Relaxed structures from a DFT study of interstitial Fe at the Frank partial of interstitial type in Si (Fd-3m)

They can include metastable forms and reference structures, such as a clean host or a free molecule. Learned potentials proposed many of the starting structures, and made any amorphous part.

The defect in the dipole's cell (FeSi624, charge +1, net moment 3 μB), relaxed in r2SCAN:
625
Lattice="20.0514 -20.3168 -0.0005 20.2121 20.3168 -0.0013 0 0 15.3992" pbc="T T T"
Si 25.359 -12.395 0.02
Si 18.65 -9.755 0.019
Si 14.132 -9.14 0.005
Si 20.898 -9.011 0.039
Si 14.139 -6.754 0.043
Si 25.562 6.789 0.038
Si 18.798 9.02 0.037
Si 25.58 9.183 0.001
Si 21.046 9.77 0.016
Si 14.335 12.399 0.019
Si 25.372 -10.052 0.057
Si 27.657 -9.527 0.1
Si 27.651 -7.146 0.115
Si 20.918 -6.662 0.078
Si 29.916 -6.569 0.125
Si 23.196 -5.981 0.097
Si 16.373 -5.89 0.067
Si 23.233 -3.606 0.135
Si 16.383 -3.512 0.117
Si 11.798 -2.808 0.12
Si 18.661 -2.735 0.126
Si 21.036 2.749 0.124
Si 27.859 2.769 0.106
Si 23.315 3.53 0.113
Si 16.452 3.605 0.138
Si 23.328 5.911 0.063
Si 16.495 5.98 0.098
Si 9.777 6.56 0.13
Si 18.774 6.669 0.076
Si 12.041 7.141 0.117
Si 12.038 9.522 0.1
Si 14.321 10.055 0.057
Si 29.931 -4.174 0.164
Si 25.521 -2.915 0.158
Si 18.71 -0.364 0.189
Si 20.986 0.378 0.187
Si 14.165 2.895 0.166
Si 9.758 4.164 0.176
Si 25.505 -0.499 0.266
Si 14.174 0.475 0.278
Si 11.913 -0.293 0.425
Si 27.79 0.219 0.401
Si 8.297 -1.336 1.473
Si 31.448 1.389 1.545
Si 6.01 -1.135 1.599
Si 33.721 1.158 1.62
Si 35.85 -1.949 1.748
Si 33.744 -1.104 1.694
Si 5.951 1.126 1.657
Si 3.841 1.956 1.741
Si 37.811 1.983 1.737
Si 22.085 18.349 1.734
Si 19.746 -19.147 1.753
Si 17.569 -15.992 1.842
Si 6.384 -4.764 1.841
Si 8.502 -3.631 1.841
Si 33.341 4.813 1.844
Si 22.129 16.007 1.836
Si 19.938 19.159 1.753
Si 24.119 -16.062 1.871
Si 19.763 -15.201 1.858
Si 26.443 -13.253 1.944
Si 13.097 -13.183 1.878
Si 19.757 -12.87 1.9
Si 15.279 -12.216 1.892
Si 21.991 -12.144 1.92
Si 15.279 -9.86 1.928
Si 10.811 -9.558 1.896
Si 17.507 -9.011 1.948
Si 10.855 -7.182 1.89
Si 33.331 -4.738 1.901
Si 35.625 -4.249 1.87
Si 31.225 3.696 1.877
Si 6.363 4.739 1.899
Si 28.832 7.242 1.907
Si 22.195 9.031 1.944
Si 28.884 9.619 1.897
Si 24.422 9.889 1.923
Si 17.705 12.154 1.918
Si 24.43 12.247 1.886
Si 19.939 12.883 1.897
Si 26.612 13.227 1.866
Si 13.251 13.253 1.945
Si 19.935 15.214 1.854
Si 28.74 -10.444 2.029
Si 22.011 -9.809 1.961
Si 24.286 -9.185 1.984
Si 31 -7.499 2.037
Si 24.305 -6.823 2.019
Si 17.519 -6.651 1.988
Si 26.586 -6.21 2.043
Si 12.978 -6.023 1.972
Si 19.781 -5.88 2.006
Si 12.966 -3.588 2.036
Si 19.811 -3.517 2.047
Si 15.227 -2.733 2.049
Si 24.472 2.743 2.04
Si 19.884 3.53 2.045
Si 26.738 3.597 2.033
Si 19.916 5.893 2.004
Si 26.725 6.044 1.959
Si 13.108 6.207 2.045
Si 22.178 6.669 1.985
Si 15.388 6.827 2.02
Si 8.695 7.494 2.04
Si 15.409 9.19 1.984
Si 17.684 9.819 1.959
Si 10.955 10.439 2.028
Si 26.62 -3.804 2.078
Si 28.902 -3.171 2.129
Si 22.099 -2.79 2.064
Si 22.127 -0.414 2.116
Si 17.57 0.423 2.121
Si 17.595 2.799 2.065
Si 10.792 3.157 2.135
Si 13.071 3.8 2.081
Si 15.303 -0.338 2.175
Si 24.397 0.345 2.166
Si 28.815 -0.738 2.418
Si 10.875 0.72 2.425
Si 8.824 -0.067 3.336
Si 30.849 0.075 3.349
Si 5.032 -1.926 3.546
Si 32.53 -1.582 3.6
Si 7.15 1.597 3.578
Si 34.672 1.952 3.574
Si 20.756 -18.342 3.684
Si 2.877 -1.159 3.651
Si 36.845 -1.142 3.672
Si 2.842 1.154 3.666
Si 36.821 1.172 3.659
Si 18.93 18.353 3.685
Si 20.835 -16 3.779
Si 23.051 -15.263 3.799
Si 16.478 -15.22 3.773
Si 16.438 -12.899 3.814
Si 23.08 -12.949 3.842
Si 18.65 -12.094 3.829
Si 11.957 -10.22 3.821
Si 9.706 -6.532 3.805
Si 5.18 -4.215 3.757
Si 9.725 -4.143 3.789
Si 32.245 -3.873 3.818
Si 7.446 3.881 3.82
Si 29.955 4.18 3.801
Si 34.523 4.24 3.767
Si 29.993 6.57 3.808
Si 32.127 7.733 3.802
Si 25.581 9.18 3.849
Si 27.735 10.263 3.823
Si 21.05 12.111 3.825
Si 27.782 12.625 3.798
Si 23.262 12.92 3.808
Si 16.614 12.957 3.841
Si 23.225 15.241 3.766
Si 16.644 15.271 3.799
Si 18.86 16.011 3.776
Si 25.359 -12.394 3.87
Si 25.373 -10.051 3.907
Si 18.652 -9.754 3.869
Si 14.119 -9.157 3.856
Si 20.9 -9.008 3.889
Si 14.134 -6.765 3.894
Si 20.922 -6.658 3.927
Si 23.201 -5.972 3.947
Si 16.369 -5.895 3.917
Si 23.331 5.91 3.911
Si 16.495 5.981 3.948
Si 18.774 6.67 3.926
Si 25.567 6.784 3.886
Si 18.798 9.02 3.887
Si 12.038 9.522 3.95
Si 21.046 9.77 3.866
Si 14.322 10.054 3.907
Si 14.336 12.397 3.871
Si 27.657 -9.524 3.95
Si 27.653 -7.142 3.965
Si 29.918 -6.565 3.977
Si 29.936 -4.17 4.021
Si 23.242 -3.597 3.985
Si 16.381 -3.516 3.967
Si 25.528 -2.891 4.01
Si 11.798 -2.808 3.971
Si 18.659 -2.737 3.976
Si 18.71 -0.365 4.037
Si 20.987 0.377 4.035
Si 21.038 2.749 3.972
Si 27.9 2.817 3.967
Si 14.165 2.895 4.015
Si 23.318 3.529 3.961
Si 16.452 3.605 3.987
Si 9.758 4.163 4.026
Si 9.777 6.56 3.98
Si 12.041 7.141 3.967
Si 25.518 -0.469 4.122
Si 14.174 0.475 4.128
Si 11.913 -0.293 4.275
Si 27.778 0.297 4.262
Si 8.297 -1.336 5.323
Si 31.387 1.358 5.327
Si 6.009 -1.134 5.449
Si 33.735 -1.11 5.526
Si 5.948 1.127 5.508
Si 33.674 1.15 5.461
Si 19.75 -19.147 5.608
Si 35.843 -1.946 5.595
Si 3.837 1.956 5.594
Si 37.818 1.983 5.595
Si 22.085 18.348 5.586
Si 19.938 19.158 5.607
Si 24.119 -16.062 5.721
Si 17.567 -15.992 5.692
Si 19.761 -15.201 5.708
Si 13.085 -13.2 5.721
Si 19.758 -12.87 5.75
Si 15.268 -12.225 5.74
Si 10.808 -9.566 5.743
Si 10.855 -7.188 5.739
Si 6.384 -4.764 5.693
Si 33.33 -4.732 5.746
Si 35.624 -4.247 5.719
Si 8.501 -3.631 5.691
Si 31.191 3.655 5.693
Si 6.363 4.739 5.748
Si 33.308 4.791 5.693
Si 28.837 7.222 5.739
Si 28.887 9.6 5.742
Si 24.431 12.245 5.736
Si 19.939 12.883 5.747
Si 26.611 13.227 5.719
Si 19.935 15.214 5.705
Si 22.129 16.007 5.686
Si 26.443 -13.253 5.794
Si 21.992 -12.143 5.77
Si 15.275 -9.868 5.777
Si 22.011 -9.808 5.81
Si 24.287 -9.183 5.834
Si 17.503 -9.015 5.797
Si 17.518 -6.654 5.838
Si 12.976 -6.026 5.822
Si 26.722 6.047 5.816
Si 22.181 6.668 5.834
Si 22.195 9.03 5.794
Si 15.41 9.19 5.835
Si 17.685 9.818 5.81
Si 24.423 9.886 5.773
Si 17.705 12.154 5.769
Si 13.25 13.259 5.793
Si 28.74 -10.443 5.878
Si 31.001 -7.497 5.886
Si 24.306 -6.82 5.868
Si 26.586 -6.205 5.892
Si 19.78 -5.881 5.855
Si 26.621 -3.798 5.925
Si 12.966 -3.59 5.885
Si 19.811 -3.518 5.896
Si 22.099 -2.789 5.912
Si 15.226 -2.734 5.899
Si 24.469 2.746 5.894
Si 17.597 2.799 5.914
Si 19.886 3.53 5.894
Si 26.728 3.608 5.879
Si 13.071 3.8 5.931
Si 19.918 5.893 5.854
Si 13.109 6.206 5.895
Si 15.388 6.827 5.87
Si 8.695 7.495 5.89
Si 10.955 10.44 5.878
Si 28.899 -3.156 5.976
Si 22.122 -0.412 5.968
Si 15.303 -0.339 6.024
Si 17.57 0.423 5.97
Si 24.388 0.35 6.017
Si 10.793 3.156 5.985
Si 28.813 -0.716 6.262
Si 10.876 0.72 6.275
Si 8.825 -0.066 7.185
Si 30.857 0.079 7.181
Si 5.032 -1.923 7.397
Si 32.529 -1.584 7.441
Si 7.151 1.597 7.426
Si 34.649 1.945 7.409
Si 20.753 -18.342 7.541
Si 2.876 -1.158 7.502
Si 36.836 -1.142 7.522
Si 2.839 1.155 7.52
Si 36.803 1.172 7.503
Si 18.923 18.354 7.536
Si 20.835 -16 7.627
Si 23.051 -15.263 7.648
Si 16.469 -15.224 7.62
Si 5.178 -4.212 7.607
Si 9.726 -4.146 7.638
Si 29.963 4.172 7.639
Si 34.512 4.235 7.607
Si 29.99 6.563 7.649
Si 32.123 7.728 7.646
Si 27.784 12.616 7.647
Si 23.225 15.241 7.617
Si 16.642 15.272 7.648
Si 18.858 16.011 7.626
Si 16.434 -12.902 7.66
Si 23.08 -12.949 7.692
Si 25.359 -12.394 7.719
Si 18.646 -12.096 7.677
Si 11.956 -10.225 7.668
Si 18.65 -9.756 7.718
Si 14.117 -9.16 7.704
Si 20.898 -9.009 7.738
Si 14.133 -6.768 7.742
Si 9.706 -6.536 7.654
Si 32.245 -3.873 7.667
Si 7.446 3.881 7.67
Si 25.564 6.786 7.739
Si 18.798 9.02 7.737
Si 25.581 9.179 7.701
Si 21.046 9.769 7.716
Si 27.74 10.251 7.669
Si 21.05 12.11 7.675
Si 14.335 12.401 7.72
Si 23.262 12.919 7.657
Si 16.614 12.958 7.691
Si 25.373 -10.051 7.756
Si 27.657 -9.524 7.799
Si 27.652 -7.142 7.813
Si 20.92 -6.659 7.776
Si 29.916 -6.563 7.824
Si 23.199 -5.973 7.796
Si 16.368 -5.896 7.766
Si 23.24 -3.597 7.834
Si 16.38 -3.517 7.816
Si 11.798 -2.809 7.82
Si 18.658 -2.738 7.825
Si 21.037 2.749 7.824
Si 27.897 2.824 7.812
Si 23.315 3.53 7.813
Si 16.453 3.604 7.837
Si 23.33 5.911 7.764
Si 16.496 5.98 7.797
Si 9.777 6.559 7.83
Si 18.775 6.669 7.776
Si 12.042 7.14 7.816
Si 12.039 9.521 7.798
Si 14.321 10.057 7.757
Si 29.934 -4.166 7.864
Si 25.525 -2.89 7.858
Si 18.707 -0.366 7.887
Si 20.982 0.377 7.885
Si 14.166 2.895 7.865
Si 9.758 4.163 7.875
Si 25.512 -0.468 7.968
Si 14.175 0.474 7.977
Si 11.914 -0.293 8.125
Si 27.769 0.304 8.104
Si 8.298 -1.336 9.172
Si 31.381 1.363 9.16
Si 6.01 -1.134 9.299
Si 33.666 1.153 9.311
Si 35.833 -1.945 9.447
Si 33.723 -1.108 9.374
Si 5.953 1.127 9.357
Si 3.843 1.956 9.442
Si 37.795 1.981 9.445
Si 22.083 18.349 9.436
Si 19.733 -19.147 9.46
Si 17.564 -15.994 9.536
Si 6.383 -4.762 9.54
Si 8.502 -3.63 9.539
Si 31.192 3.656 9.538
Si 33.309 4.792 9.539
Si 22.128 16.007 9.536
Si 19.934 19.159 9.456
Si 24.12 -16.062 9.57
Si 19.759 -15.203 9.555
Si 26.443 -13.253 9.643
Si 13.085 -13.2 9.565
Si 19.756 -12.872 9.598
Si 15.267 -12.225 9.588
Si 21.99 -12.145 9.619
Si 15.274 -9.869 9.625
Si 10.808 -9.568 9.591
Si 17.502 -9.015 9.646
Si 10.855 -7.189 9.587
Si 33.327 -4.729 9.597
Si 35.622 -4.246 9.569
Si 6.364 4.739 9.598
Si 28.843 7.21 9.587
Si 22.195 9.03 9.644
Si 28.889 9.593 9.592
Si 24.422 9.888 9.623
Si 17.704 12.154 9.619
Si 24.43 12.246 9.586
Si 19.938 12.883 9.597
Si 26.61 13.229 9.563
Si 13.249 13.26 9.644
Si 19.934 15.214 9.555
Si 28.74 -10.444 9.727
Si 22.01 -9.81 9.659
Si 24.285 -9.186 9.682
Si 31 -7.502 9.731
Si 24.304 -6.823 9.716
Si 17.517 -6.654 9.687
Si 26.584 -6.209 9.74
Si 12.977 -6.027 9.67
Si 19.779 -5.882 9.704
Si 12.966 -3.591 9.734
Si 19.809 -3.519 9.745
Si 15.226 -2.734 9.748
Si 24.469 2.744 9.745
Si 19.884 3.529 9.745
Si 26.73 3.605 9.728
Si 19.917 5.893 9.705
Si 26.723 6.044 9.667
Si 13.109 6.206 9.745
Si 22.179 6.668 9.685
Si 15.388 6.827 9.719
Si 8.695 7.494 9.739
Si 15.41 9.19 9.683
Si 17.684 9.819 9.659
Si 10.955 10.437 9.725
Si 26.617 -3.802 9.772
Si 28.895 -3.164 9.82
Si 22.096 -2.79 9.761
Si 22.118 -0.414 9.816
Si 17.57 0.423 9.821
Si 17.596 2.799 9.765
Si 10.793 3.157 9.835
Si 13.071 3.8 9.781
Si 15.303 -0.339 9.875
Si 24.382 0.348 9.864
Si 28.799 -0.723 10.093
Si 10.877 0.72 10.124
Si 8.826 -0.067 11.035
Si 30.833 0.085 11.01
Si 5.033 -1.925 11.246
Si 32.512 -1.575 11.294
Si 2.878 -1.159 11.35
Si 7.153 1.597 11.276
Si 34.621 1.944 11.271
Si 20.756 -18.343 11.383
Si 36.833 -1.142 11.369
Si 2.842 1.154 11.365
Si 36.782 1.172 11.362
Si 34.52 4.238 11.449
Si 18.921 18.355 11.385
Si 20.834 -16.001 11.476
Si 23.05 -15.264 11.497
Si 16.476 -15.223 11.467
Si 23.078 -12.951 11.541
Si 16.436 -12.901 11.507
Si 18.648 -12.097 11.526
Si 11.957 -10.222 11.516
Si 9.706 -6.532 11.5
Si 5.18 -4.214 11.456
Si 9.726 -4.143 11.487
Si 32.239 -3.869 11.518
Si 7.446 3.881 11.52
Si 29.97 4.154 11.496
Si 30.001 6.555 11.5
Si 32.128 7.73 11.493
Si 27.735 10.262 11.508
Si 21.05 12.111 11.525
Si 27.782 12.625 11.491
Si 23.262 12.92 11.507
Si 16.613 12.959 11.541
Si 23.225 15.242 11.466
Si 16.642 15.273 11.497
Si 18.857 16.012 11.475
Si 25.358 -12.396 11.569
Si 25.371 -10.054 11.605
Si 18.65 -9.757 11.567
Si 27.655 -9.528 11.648
Si 14.119 -9.158 11.553
Si 20.898 -9.011 11.587
Si 14.134 -6.766 11.592
Si 20.919 -6.661 11.625
Si 23.197 -5.977 11.645
Si 16.369 -5.896 11.615
Si 23.33 5.91 11.614
Si 16.495 5.98 11.647
Si 18.774 6.669 11.626
Si 25.565 6.786 11.588
Si 18.798 9.02 11.587
Si 25.58 9.181 11.551
Si 12.038 9.522 11.648
Si 21.046 9.77 11.566
Si 14.321 10.055 11.606
Si 14.335 12.398 11.568
Si 27.649 -7.149 11.66
Si 29.915 -6.576 11.668
Si 29.93 -4.185 11.703
Si 23.235 -3.602 11.682
Si 16.38 -3.516 11.666
Si 25.52 -2.901 11.706
Si 11.798 -2.808 11.669
Si 18.658 -2.738 11.675
Si 18.708 -0.366 11.738
Si 20.984 0.376 11.736
Si 21.036 2.748 11.674
Si 27.896 2.811 11.663
Si 14.165 2.895 11.715
Si 23.315 3.529 11.662
Si 16.452 3.605 11.687
Si 9.758 4.164 11.725
Si 9.777 6.56 11.679
Si 12.042 7.141 11.666
Si 25.5 -0.479 11.813
Si 14.174 0.475 11.827
Si 27.755 0.284 11.941
Si 11.914 -0.293 11.974
Si 8.299 -1.336 13.022
Si 31.334 1.367 13.003
Si 6.011 -1.135 13.148
Si 33.72 -1.101 13.22
Si 5.952 1.127 13.206
Si 33.636 1.163 13.186
Si 19.745 -19.147 13.303
Si 35.832 -1.942 13.295
Si 3.841 1.956 13.29
Si 37.811 1.982 13.285
Si 22.085 18.348 13.284
Si 19.938 19.158 13.303
Si 24.119 -16.062 13.42
Si 17.567 -15.993 13.387
Si 19.761 -15.203 13.405
Si 13.096 -13.184 13.412
Si 19.755 -12.872 13.448
Si 15.278 -12.218 13.437
Si 10.81 -9.56 13.437
Si 10.854 -7.183 13.435
Si 6.384 -4.764 13.39
Si 33.328 -4.736 13.44
Si 35.621 -4.245 13.418
Si 8.502 -3.631 13.39
Si 31.229 3.697 13.399
Si 6.363 4.739 13.448
Si 33.346 4.809 13.393
Si 28.828 7.239 13.408
Si 28.882 9.616 13.431
Si 24.431 12.247 13.435
Si 19.938 12.883 13.446
Si 26.612 13.227 13.414
Si 19.935 15.215 13.404
Si 22.129 16.007 13.385
Si 26.442 -13.253 13.493
Si 21.989 -12.148 13.469
Si 15.278 -9.862 13.474
Si 22.006 -9.814 13.509
Si 24.281 -9.193 13.532
Si 17.507 -9.012 13.495
Si 17.519 -6.652 13.536
Si 12.978 -6.024 13.519
Si 26.722 6.046 13.52
Si 22.178 6.669 13.534
Si 22.194 9.031 13.494
Si 15.409 9.19 13.533
Si 17.684 9.818 13.509
Si 24.422 9.889 13.472
Si 17.704 12.154 13.468
Si 13.249 13.255 13.491
Si 28.739 -10.444 13.577
Si 30.999 -7.5 13.583
Si 24.296 -6.833 13.566
Si 26.575 -6.228 13.589
Si 19.781 -5.881 13.554
Si 26.6 -3.83 13.619
Si 12.966 -3.588 13.584
Si 19.81 -3.518 13.595
Si 22.098 -2.792 13.612
Si 15.227 -2.733 13.598
Si 24.465 2.742 13.595
Si 17.595 2.799 13.615
Si 19.884 3.53 13.595
Si 26.727 3.602 13.568
Si 13.071 3.8 13.631
Si 19.916 5.893 13.554
Si 13.108 6.207 13.595
Si 15.388 6.827 13.569
Si 8.694 7.494 13.589
Si 10.954 10.439 13.577
Si 28.877 -3.219 13.656
Si 22.122 -0.415 13.669
Si 15.303 -0.338 13.725
Si 24.389 0.343 13.717
Si 17.57 0.423 13.671
Si 10.792 3.157 13.685
Si 28.778 -0.802 13.896
Si 10.876 0.72 13.974
Si 30.826 -0.068 14.788
Si 8.825 -0.067 14.885
Si 5.033 -1.925 15.095
Si 7.152 1.597 15.126
Si 34.656 1.957 15.105
Fe 30.161 2.162 15.142
Si 20.757 -18.342 15.232
Si 32.567 -1.611 15.165
Si 2.878 -1.158 15.199
Si 36.838 -1.142 15.217
Si 2.843 1.154 15.215
Si 36.808 1.172 15.198
Si 18.925 18.354 15.232
Si 20.834 -16 15.326
Si 23.05 -15.263 15.348
Si 16.485 -15.219 15.321
Si 5.18 -4.214 15.306
Si 9.726 -4.144 15.338
Si 34.53 4.244 15.311
Si 30.009 6.736 15.344
Si 32.175 7.783 15.347
Si 27.784 12.621 15.344
Si 23.225 15.242 15.316
Si 16.642 15.273 15.346
Si 18.858 16.012 15.324
Si 23.079 -12.95 15.391
Si 16.438 -12.898 15.361
Si 18.65 -12.095 15.377
Si 11.97 -10.184 15.367
Si 9.706 -6.534 15.352
Si 32.245 -3.895 15.368
Si 7.446 3.881 15.369
Si 30.038 4.409 15.393
Si 27.737 10.257 15.365
Si 21.05 12.111 15.375
Si 23.262 12.92 15.357
Si 16.613 12.958 15.39
